Relaxed crystal structures

LiNbO3 (R3), no spin, relaxed in r2SCAN:
{"group": "R3", "cell": {"a": 13.733, "c": 14.4}, "sites": [["Li", "3a", 0, 0, 0.2119], ["Nb", "3a", 0, 0, 0.527], ["Nb", "3a", 0, 0, 0.7306], ["Li", "3a", 0, 0, 0.9417], ["Li", "9b", 0.2847, 0.8712, 0.1869], ["Li", "9b", 0.718, 0.1428, 0.1922], ["Li", "9b", 0.2825, 0.8531, 0.8994], ["Li", "9b", 0.6974, 0.113, 0.9062], ["Nb", "9b", 0.2799, 0.8599, 0.3945], ["Nb", "9b", 0.7176, 0.1389, 0.4042], ["Nb", "9b", 0.2807, 0.8525, 0.6898], ["Nb", "9b", 0.7127, 0.1626, 0.6925], ["O", "9b", 0.0495, 0.1384, 0.2903], ["O", "9b", 0.3421, 0.9853, 0.2979], ["O", "9b", 0.6346, 0.8537, 0.3073], ["O", "9b", 0.9097, 0.7109, 0.3083], ["O", "9b", 0.2157, 0.5653, 0.3026], ["O", "9b", 0.4758, 0.4122, 0.3021], ["O", "9b", 0.7703, 0.2775, 0.3023], ["O", "9b", 0.9432, 0.8605, 0.7974], ["O", "9b", 0.6595, 0.0103, 0.797], ["O", "9b", 0.382, 0.1506, 0.7878], ["O", "9b", 0.0867, 0.2921, 0.7857], ["O", "9b", 0.8016, 0.4384, 0.8043], ["O", "9b", 0.5221, 0.5853, 0.7877], ["O", "9b", 0.229, 0.726, 0.7875]]}

Li14ZnNb14O42 (R3), no spin, relaxed in r2SCAN:
{"group": "R3", "cell": {"a": 13.754, "c": 14.329}, "sites": [["Zn", "3a", 0, 0, 0.1872], ["Li", "3a", 0, 0, 0.3629], ["Nb", "3a", 0, 0, 0.5415], ["Nb", "3a", 0, 0, 0.7171], ["Li", "3a", 0, 0, 0.9212], ["Li", "9b", 0.2853, 0.8677, 0.1891], ["Li", "9b", 0.7172, 0.1467, 0.1918], ["Li", "9b", 0.2846, 0.8584, 0.903], ["Li", "9b", 0.7016, 0.117, 0.907], ["Nb", "9b", 0.2818, 0.8573, 0.3994], ["Nb", "9b", 0.7149, 0.1379, 0.4042], ["Nb", "9b", 0.2864, 0.8574, 0.6892], ["Nb", "9b", 0.7136, 0.1582, 0.6956], ["O", "9b", 0.0531, 0.1349, 0.2895], ["O", "9b", 0.3394, 0.991, 0.2995], ["O", "9b", 0.6319, 0.8508, 0.3081], ["O", "9b", 0.9111, 0.7083, 0.3091], ["O", "9b", 0.2021, 0.5569, 0.2999], ["O", "9b", 0.4789, 0.4154, 0.3055], ["O", "9b", 0.7682, 0.2746, 0.3015], ["O", "9b", 0.9433, 0.8607, 0.798], ["O", "9b", 0.6604, 0.0092, 0.7977], ["O", "9b", 0.38, 0.1502, 0.79], ["O", "9b", 0.0884, 0.2965, 0.7873], ["O", "9b", 0.7976, 0.439, 0.7985], ["O", "9b", 0.519, 0.5833, 0.789], ["O", "9b", 0.2352, 0.7221, 0.7892]]}
